Relaxed structures from a DFT study of HCl adsorbed on bare W(110)

They can include metastable forms and reference structures, such as a clean host or a free molecule. Learned potentials proposed many of the starting structures, and made any amorphous part.

A slab (ClHW64), relaxed in r2SCAN+rVV10 with the first 32 atoms held:
66
Lattice="10.9511 0 0 -3.6504 10.3248 0 0 0 24" pbc="T T F"
W 0.913 1.291 5
W 3.65 1.291 5
W 6.388 1.291 5
W 9.126 1.291 5
W 0 3.872 5
W 2.738 3.872 5
W 5.476 3.872 5
W 8.213 3.872 5
W -0.913 6.453 5
W 1.825 6.453 5
W 4.563 6.453 5
W 7.301 6.453 5
W -1.825 9.034 5
W 0.913 9.034 5
W 3.65 9.034 5
W 6.388 9.034 5
W 0 0 7.235
W 2.738 0 7.235
W 5.476 0 7.235
W 8.213 0 7.235
W -0.913 2.581 7.235
W 1.825 2.581 7.235
W 4.563 2.581 7.235
W 7.301 2.581 7.235
W -1.825 5.162 7.235
W 0.913 5.162 7.235
W 3.65 5.162 7.235
W 6.388 5.162 7.235
W -2.738 7.744 7.235
W 0 7.744 7.235
W 2.738 7.744 7.235
W 5.476 7.744 7.235
W 0.908 1.291 9.479
W 3.65 1.291 9.476
W 6.388 1.291 9.481
W 9.125 1.279 9.467
W -0.001 3.872 9.494
W 2.737 3.874 9.48
W 5.478 3.874 9.472
W 8.221 3.867 9.485
W -0.908 6.447 9.494
W 1.836 6.456 9.471
W 4.565 6.455 9.476
W 7.304 6.453 9.477
W -1.828 9.032 9.472
W 0.916 9.033 9.477
W 3.652 9.034 9.48
W 6.388 9.034 9.475
W 0.008 0.008 11.638
W 8.219 0.006 11.636
W 1.879 2.541 11.641
W 4.572 2.582 11.644
W 7.294 2.583 11.628
W 3.648 5.153 11.641
W 6.39 5.16 11.637
W 2.735 7.732 11.638
W 5.481 7.742 11.636
W 0.019 7.758 11.648
W 8.207 7.756 11.649
W -0.917 10.323 11.637
W 1.832 10.311 11.639
W -0.898 2.562 11.672
W 0.967 5.143 11.672
W 9.077 5.176 11.693
H -1.467 6.887 12.747
Cl -0.535 4.247 13.575

A slab (ClHW64), relaxed in r2SCAN+rVV10 with the first 32 atoms held:
66
Lattice="10.9511 0 0 -3.6504 10.3248 0 0 0 24" pbc="T T F"
W 0.913 1.291 5
W 3.65 1.291 5
W 6.388 1.291 5
W 9.126 1.291 5
W 0 3.872 5
W 2.738 3.872 5
W 5.476 3.872 5
W 8.213 3.872 5
W -0.913 6.453 5
W 1.825 6.453 5
W 4.563 6.453 5
W 7.301 6.453 5
W -1.825 9.034 5
W 0.913 9.034 5
W 3.65 9.034 5
W 6.388 9.034 5
W 0 0 7.235
W 2.738 0 7.235
W 5.476 0 7.235
W 8.213 0 7.235
W -0.913 2.581 7.235
W 1.825 2.581 7.235
W 4.563 2.581 7.235
W 7.301 2.581 7.235
W -1.825 5.162 7.235
W 0.913 5.162 7.235
W 3.65 5.162 7.235
W 6.388 5.162 7.235
W -2.738 7.744 7.235
W 0 7.744 7.235
W 2.738 7.744 7.235
W 5.476 7.744 7.235
W 0.912 1.29 9.475
W 3.649 1.291 9.477
W 6.388 1.291 9.479
W 9.118 1.296 9.482
W 0.001 3.871 9.477
W 2.738 3.873 9.475
W 5.483 3.866 9.482
W 8.213 3.871 9.478
W -0.913 6.453 9.479
W 1.825 6.453 9.48
W 4.562 6.452 9.475
W 7.3 6.454 9.477
W -1.825 9.034 9.48
W 0.913 9.035 9.479
W 3.651 9.033 9.477
W 6.389 9.035 9.475
W 10.948 0.003 11.642
W -0.897 2.59 11.626
W 1.825 2.581 11.642
W 4.548 2.575 11.627
W -1.816 5.175 11.633
W 0.916 5.164 11.645
W 3.654 5.16 11.642
W 6.391 5.18 11.626
W -2.737 7.748 11.645
W -0.001 7.742 11.649
W 2.736 7.738 11.643
W 5.475 7.744 11.642
W -0.917 10.321 11.643
W 1.816 10.312 11.634
W 4.563 10.309 11.627
W 7.3 2.581 11.715
Cl 7.246 2.516 14.386
H 7.976 3.55 14.657

A slab (ClHW64), relaxed in r2SCAN+rVV10 with the first 32 atoms held:
66
Lattice="10.9511 0 0 -3.6504 10.3248 0 0 0 24" pbc="T T F"
W 0.913 1.291 5
W 3.65 1.291 5
W 6.388 1.291 5
W 9.126 1.291 5
W 0 3.872 5
W 2.738 3.872 5
W 5.476 3.872 5
W 8.213 3.872 5
W -0.913 6.453 5
W 1.825 6.453 5
W 4.563 6.453 5
W 7.301 6.453 5
W -1.825 9.034 5
W 0.913 9.034 5
W 3.65 9.034 5
W 6.388 9.034 5
W 0 0 7.235
W 2.738 0 7.235
W 5.476 0 7.235
W 8.213 0 7.235
W -0.913 2.581 7.235
W 1.825 2.581 7.235
W 4.563 2.581 7.235
W 7.301 2.581 7.235
W -1.825 5.162 7.235
W 0.913 5.162 7.235
W 3.65 5.162 7.235
W 6.388 5.162 7.235
W -2.738 7.744 7.235
W 0 7.744 7.235
W 2.738 7.744 7.235
W 5.476 7.744 7.235
W 0.91 1.293 9.479
W 3.653 1.29 9.481
W 6.391 1.293 9.47
W 9.125 1.293 9.476
W -0.003 3.872 9.476
W 2.726 3.869 9.474
W 5.472 3.876 9.491
W 8.211 3.873 9.474
W -0.916 6.452 9.469
W 1.825 6.451 9.481
W 4.562 6.454 9.494
W 7.293 6.456 9.489
W -1.826 9.035 9.481
W 0.914 9.035 9.475
W 3.654 9.034 9.48
W 6.387 9.046 9.47
W -0.003 0.009 11.634
W 2.736 0.003 11.641
W 5.473 0.007 11.643
W -0.912 2.593 11.637
W 4.578 2.554 11.637
W 7.291 2.58 11.643
W 0.899 5.188 11.638
W 9.119 5.175 11.641
W -0.01 7.747 11.645
W -2.729 7.753 11.63
W 2.679 7.777 11.641
W 4.558 10.312 11.638
W 1.813 2.591 11.656
W 6.447 5.122 11.667
W 3.605 5.186 11.694
W 5.454 7.768 11.671
H 3.3 3.47 12.737
Cl 5.16 6.061 13.569

A slab (ClHW64), relaxed in r2SCAN+rVV10 with the first 32 atoms held:
66
Lattice="10.9511 0 0 -3.6504 10.3248 0 0 0 24" pbc="T T F"
W 0.913 1.291 5
W 3.65 1.291 5
W 6.388 1.291 5
W 9.126 1.291 5
W 0 3.872 5
W 2.738 3.872 5
W 5.476 3.872 5
W 8.213 3.872 5
W -0.913 6.453 5
W 1.825 6.453 5
W 4.563 6.453 5
W 7.301 6.453 5
W -1.825 9.034 5
W 0.913 9.034 5
W 3.65 9.034 5
W 6.388 9.034 5
W 0 0 7.235
W 2.738 0 7.235
W 5.476 0 7.235
W 8.213 0 7.235
W -0.913 2.581 7.235
W 1.825 2.581 7.235
W 4.563 2.581 7.235
W 7.301 2.581 7.235
W -1.825 5.162 7.235
W 0.913 5.162 7.235
W 3.65 5.162 7.235
W 6.388 5.162 7.235
W -2.738 7.744 7.235
W 0 7.744 7.235
W 2.738 7.744 7.235
W 5.476 7.744 7.235
W 0.912 1.279 9.467
W 3.646 1.29 9.479
W 6.388 1.291 9.476
W 9.125 1.291 9.481
W 0.007 3.867 9.485
W 2.738 3.872 9.494
W 5.474 3.874 9.479
W 8.216 3.874 9.472
W 1.829 6.447 9.495
W -0.91 6.453 9.477
W 4.573 6.456 9.471
W 7.303 6.454 9.476
W -1.826 9.033 9.475
W 0.91 9.031 9.473
W 3.654 9.034 9.477
W 6.389 9.034 9.48
W 0.005 0.006 11.635
W 2.745 0.007 11.637
W 4.616 2.54 11.642
W 7.309 2.581 11.643
W 10.032 2.583 11.628
W -1.824 5.16 11.637
W 6.385 5.152 11.641
W -2.732 7.741 11.636
W 5.473 7.733 11.638
W -0.007 7.755 11.65
W 2.757 7.757 11.648
W 1.82 10.322 11.638
W 4.57 10.311 11.639
W 1.84 2.562 11.672
W 3.705 5.144 11.673
W 0.863 5.175 11.693
H 1.271 6.886 12.749
Cl 2.2 4.246 13.578

A slab (ClHW64), relaxed in rev-vdW-DF2 with the first 32 atoms held:
66
Lattice="10.9873 0 0 -3.6624 10.3589 0 0 0 24.0792" pbc="T T F"
W 0.916 1.295 5.016
W 3.662 1.295 5.016
W 6.409 1.295 5.016
W 9.156 1.295 5.016
W 0 3.885 5.016
W 2.747 3.885 5.016
W 5.494 3.885 5.016
W 8.24 3.885 5.016
W -0.916 6.474 5.016
W 1.831 6.474 5.016
W 4.578 6.474 5.016
W 7.325 6.474 5.016
W -1.831 9.064 5.016
W 0.916 9.064 5.016
W 3.662 9.064 5.016
W 6.409 9.064 5.016
W 0 0 7.259
W 2.747 0 7.259
W 5.494 0 7.259
W 8.24 0 7.259
W -0.916 2.59 7.259
W 1.831 2.59 7.259
W 4.578 2.59 7.259
W 7.325 2.59 7.259
W -1.831 5.179 7.259
W 0.916 5.179 7.259
W 3.662 5.179 7.259
W 6.409 5.179 7.259
W -2.747 7.77 7.259
W 0 7.77 7.259
W 2.747 7.77 7.259
W 5.494 7.77 7.259
W 0.915 1.294 9.502
W 3.661 1.294 9.505
W 6.41 1.295 9.507
W 9.148 1.3 9.508
W 0.001 3.885 9.504
W 2.747 3.885 9.502
W 5.501 3.879 9.508
W 8.24 3.884 9.506
W -0.916 6.474 9.505
W 1.831 6.474 9.506
W 4.578 6.473 9.502
W 7.325 6.476 9.504
W -1.831 9.064 9.506
W 0.917 9.066 9.505
W 3.663 9.063 9.505
W 6.41 9.065 9.502
W 10.984 0.002 11.673
W -0.901 2.599 11.659
W 1.831 2.589 11.674
W 4.563 2.583 11.66
W 7.324 2.589 11.738
W -1.822 5.192 11.668
W 0.919 5.181 11.677
W 3.666 5.177 11.673
W 6.413 5.196 11.659
W -2.746 7.773 11.677
W -0.001 7.768 11.681
W 2.745 7.764 11.675
W 5.493 7.769 11.674
W 1.822 10.345 11.668
W 4.577 10.342 11.66
W -0.92 10.356 11.675
Cl 7.279 2.524 14.427
H 8.014 3.574 14.687

A slab (ClHW64), relaxed in vdW-DF2 with the first 32 atoms held:
66
Lattice="11.2424 0 0 -3.7475 10.5994 0 0 0 24.6384" pbc="T T F"
W 0.937 1.325 5.133
W 3.747 1.325 5.133
W 6.558 1.325 5.133
W 9.369 1.325 5.133
W 0 3.975 5.133
W 2.811 3.975 5.133
W 5.622 3.975 5.133
W 8.431 3.975 5.133
W -0.937 6.625 5.133
W 1.873 6.625 5.133
W 4.684 6.625 5.133
W 7.495 6.625 5.133
W -1.874 9.274 5.133
W 0.937 9.274 5.133
W 3.747 9.274 5.133
W 6.558 9.274 5.133
W 0 0 7.427
W 2.811 0 7.427
W 5.622 0 7.427
W 8.431 0 7.427
W -0.937 2.65 7.427
W 1.873 2.65 7.427
W 4.684 2.65 7.427
W 7.495 2.65 7.427
W -1.874 5.299 7.427
W 0.937 5.299 7.427
W 3.747 5.299 7.427
W 6.558 5.299 7.427
W -2.811 7.95 7.427
W 0 7.95 7.427
W 2.811 7.95 7.427
W 5.622 7.95 7.427
W 0.937 1.324 9.728
W 3.747 1.325 9.729
W 6.56 1.327 9.733
W 9.365 1.327 9.73
W 0.001 3.975 9.729
W 2.81 3.976 9.728
W 5.624 3.972 9.73
W 8.43 3.972 9.733
W -0.938 6.624 9.73
W 1.874 6.625 9.73
W 4.684 6.625 9.727
W 7.495 6.625 9.729
W -1.873 9.274 9.73
W 0.938 9.276 9.73
W 3.748 9.274 9.729
W 6.559 9.275 9.728
W -0.001 0.001 11.949
W 1.874 2.65 11.95
W 4.674 2.646 11.939
W -0.925 2.656 11.939
W -1.868 5.308 11.946
W 3.749 5.299 11.949
W 6.56 5.312 11.939
W 5.621 7.95 11.95
W 1.868 10.591 11.946
W 4.684 10.588 11.939
W 7.496 2.651 11.984
W 0.939 5.301 11.951
W -0.001 7.949 11.954
W 2.809 7.946 11.95
W -2.81 7.952 11.951
W -0.939 10.597 11.95
Cl 7.476 2.624 15.181
H 8.215 3.673 15.348

A slab (ClHW64), relaxed in RPBE with the first 32 atoms held:
66
Lattice="11.0749 0 0 -3.6916 10.4415 0 0 0 24.2712" pbc="T T F"
W 0.923 1.306 5.057
W 3.691 1.306 5.057
W 6.46 1.306 5.057
W 9.229 1.306 5.057
W 0 3.916 5.057
W 2.769 3.916 5.057
W 5.538 3.916 5.057
W 8.306 3.916 5.057
W -0.923 6.526 5.057
W 1.846 6.526 5.057
W 4.615 6.526 5.057
W 7.383 6.526 5.057
W -1.846 9.136 5.057
W 0.923 9.136 5.057
W 3.691 9.136 5.057
W 6.46 9.136 5.057
W 0 0 7.317
W 2.769 0 7.317
W 5.538 0 7.317
W 8.306 0 7.317
W -0.923 2.61 7.317
W 1.846 2.61 7.317
W 4.615 2.61 7.317
W 7.384 2.61 7.317
W -1.846 5.22 7.317
W 0.923 5.22 7.317
W 3.691 5.22 7.317
W 6.46 5.22 7.317
W -2.769 7.831 7.317
W 0 7.831 7.317
W 2.769 7.831 7.317
W 5.538 7.831 7.317
W 0.923 1.305 9.585
W 3.691 1.305 9.584
W 6.46 1.304 9.582
W 9.229 1.305 9.585
W 0 3.915 9.585
W 2.769 3.915 9.585
W 5.538 3.916 9.585
W 8.306 3.916 9.585
W -0.922 6.527 9.582
W 1.846 6.526 9.584
W 4.615 6.526 9.585
W 7.383 6.526 9.585
W -1.846 9.136 9.584
W 0.923 9.136 9.584
W 3.692 9.136 9.584
W 6.46 9.136 9.585
W 0 0 11.765
W 2.769 0 11.765
W 5.538 0.001 11.764
W 8.307 0.001 11.766
W -0.923 2.611 11.769
W 1.846 2.61 11.765
W 4.615 2.611 11.766
W 7.383 2.61 11.766
W -1.845 5.221 11.766
W 0.922 5.22 11.765
W 3.692 5.221 11.765
W 6.461 5.22 11.769
W -2.769 7.83 11.766
W -0.001 7.83 11.764
W 2.769 7.831 11.765
W 5.537 7.831 11.765
H 8.259 3.948 14.69
Cl 8.261 3.946 15.992

A slab (ClHW64), relaxed in rev-vdW-DF2 with the first 32 atoms held:
66
Lattice="10.9873 0 0 -3.6624 10.3589 0 0 0 24.0792" pbc="T T F"
W 0.916 1.295 5.016
W 3.662 1.295 5.016
W 6.409 1.295 5.016
W 9.156 1.295 5.016
W 0 3.885 5.016
W 2.747 3.885 5.016
W 5.494 3.885 5.016
W 8.24 3.885 5.016
W -0.916 6.474 5.016
W 1.831 6.474 5.016
W 4.578 6.474 5.016
W 7.325 6.474 5.016
W -1.831 9.064 5.016
W 0.916 9.064 5.016
W 3.662 9.064 5.016
W 6.409 9.064 5.016
W 0 0 7.259
W 2.747 0 7.259
W 5.494 0 7.259
W 8.24 0 7.259
W -0.916 2.59 7.259
W 1.831 2.59 7.259
W 4.578 2.59 7.259
W 7.325 2.59 7.259
W -1.831 5.179 7.259
W 0.916 5.179 7.259
W 3.662 5.179 7.259
W 6.409 5.179 7.259
W -2.747 7.77 7.259
W 0 7.77 7.259
W 2.747 7.77 7.259
W 5.494 7.77 7.259
W 0.913 1.297 9.507
W 3.666 1.295 9.507
W 6.412 1.297 9.498
W 9.155 1.297 9.504
W -0.003 3.885 9.503
W 2.735 3.882 9.501
W 5.491 3.889 9.516
W 8.238 3.885 9.502
W -0.919 6.473 9.497
W 1.831 6.472 9.506
W 4.577 6.475 9.519
W 7.317 6.478 9.515
W -1.832 9.065 9.507
W 0.916 9.065 9.502
W 3.666 9.064 9.506
W 6.408 9.075 9.497
W -0.001 0.01 11.666
W 2.745 0.002 11.673
W 5.491 0.007 11.676
W -0.916 2.602 11.669
W 1.816 2.597 11.689
W 4.591 2.559 11.666
W 7.314 2.585 11.675
W 6.475 5.133 11.695
W 0.903 5.205 11.67
W 3.615 5.21 11.72
W 9.15 5.193 11.673
W -2.739 7.782 11.662
W -0.011 7.773 11.677
W 2.687 7.803 11.671
W 5.468 7.792 11.7
W 4.573 10.345 11.671
H 3.315 3.478 12.774
Cl 5.195 6.069 13.61

A slab (ClHW64), relaxed in vdW-DF2 with the first 32 atoms held:
66
Lattice="11.2424 0 0 -3.7475 10.5994 0 0 0 24.6384" pbc="T T F"
W 0.937 1.325 5.133
W 3.747 1.325 5.133
W 6.558 1.325 5.133
W 9.369 1.325 5.133
W 0 3.975 5.133
W 2.811 3.975 5.133
W 5.622 3.975 5.133
W 8.431 3.975 5.133
W -0.937 6.625 5.133
W 1.873 6.625 5.133
W 4.684 6.625 5.133
W 7.495 6.625 5.133
W -1.874 9.274 5.133
W 0.937 9.274 5.133
W 3.747 9.274 5.133
W 6.558 9.274 5.133
W 0 0 7.427
W 2.811 0 7.427
W 5.622 0 7.427
W 8.431 0 7.427
W -0.937 2.65 7.427
W 1.873 2.65 7.427
W 4.684 2.65 7.427
W 7.495 2.65 7.427
W -1.874 5.299 7.427
W 0.937 5.299 7.427
W 3.747 5.299 7.427
W 6.558 5.299 7.427
W -2.811 7.95 7.427
W 0 7.95 7.427
W 2.811 7.95 7.427
W 5.622 7.95 7.427
W 0.935 1.327 9.732
W 3.75 1.325 9.732
W 6.562 1.327 9.721
W 9.368 1.327 9.727
W -0.003 3.974 9.727
W 2.8 3.975 9.732
W 5.621 3.979 9.743
W 8.428 3.976 9.725
W -0.94 6.623 9.72
W 1.873 6.623 9.728
W 7.486 6.626 9.741
W -1.876 9.276 9.731
W 0.937 9.276 9.725
W 3.752 9.274 9.729
W 6.555 9.284 9.725
W 4.683 6.625 9.751
W 0.002 0.014 11.944
W 2.807 0.001 11.95
W 5.618 0.008 11.949
W 4.7 2.609 11.94
W 7.48 2.647 11.949
W -0.936 2.663 11.943
W 0.921 5.327 11.944
W 9.361 5.315 11.947
W -2.798 7.97 11.935
W 2.753 7.981 11.943
W 4.681 10.586 11.945
W 1.852 2.651 11.97
W 6.635 5.247 11.976
W 3.683 5.334 11.991
W -0.007 7.953 11.951
W 5.596 7.987 11.977
H 3.406 3.529 13.047
Cl 5.367 6.189 13.997

A slab (ClHW64), relaxed in RPBE with the first 32 atoms held:
66
Lattice="11.0749 0 0 -3.6916 10.4415 0 0 0 24.2712" pbc="T T F"
W 0.923 1.306 5.057
W 3.691 1.306 5.057
W 6.46 1.306 5.057
W 9.229 1.306 5.057
W 0 3.916 5.057
W 2.769 3.916 5.057
W 5.538 3.916 5.057
W 8.306 3.916 5.057
W -0.923 6.526 5.057
W 1.846 6.526 5.057
W 4.615 6.526 5.057
W 7.383 6.526 5.057
W -1.846 9.136 5.057
W 0.923 9.136 5.057
W 3.691 9.136 5.057
W 6.46 9.136 5.057
W 0 0 7.317
W 2.769 0 7.317
W 5.538 0 7.317
W 8.306 0 7.317
W -0.923 2.61 7.317
W 1.846 2.61 7.317
W 4.615 2.61 7.317
W 7.384 2.61 7.317
W -1.846 5.22 7.317
W 0.923 5.22 7.317
W 3.691 5.22 7.317
W 6.46 5.22 7.317
W -2.769 7.831 7.317
W 0 7.831 7.317
W 2.769 7.831 7.317
W 5.538 7.831 7.317
W 0.921 1.307 9.586
W 3.694 1.305 9.586
W 6.463 1.308 9.577
W 9.228 1.307 9.582
W -0.003 3.915 9.582
W 2.758 3.913 9.581
W 5.535 3.92 9.596
W 8.303 3.917 9.581
W -0.926 6.524 9.576
W 1.846 6.523 9.586
W 4.614 6.526 9.601
W 7.376 6.529 9.595
W -1.846 9.137 9.586
W 0.924 9.137 9.58
W 3.696 9.136 9.586
W 6.459 9.147 9.577
W -0.001 0.01 11.759
W 2.768 0.001 11.766
W 5.535 0.006 11.768
W -0.923 2.623 11.761
W 1.832 2.618 11.781
W 4.627 2.579 11.761
W 7.372 2.607 11.767
W 0.91 5.246 11.763
W 3.647 5.247 11.817
W 6.523 5.178 11.794
W 9.223 5.234 11.765
W -2.758 7.844 11.754
W -0.008 7.835 11.769
W 2.711 7.863 11.764
W 5.514 7.854 11.795
W 4.61 10.428 11.763
H 3.34 3.497 12.866
Cl 5.245 6.116 13.744
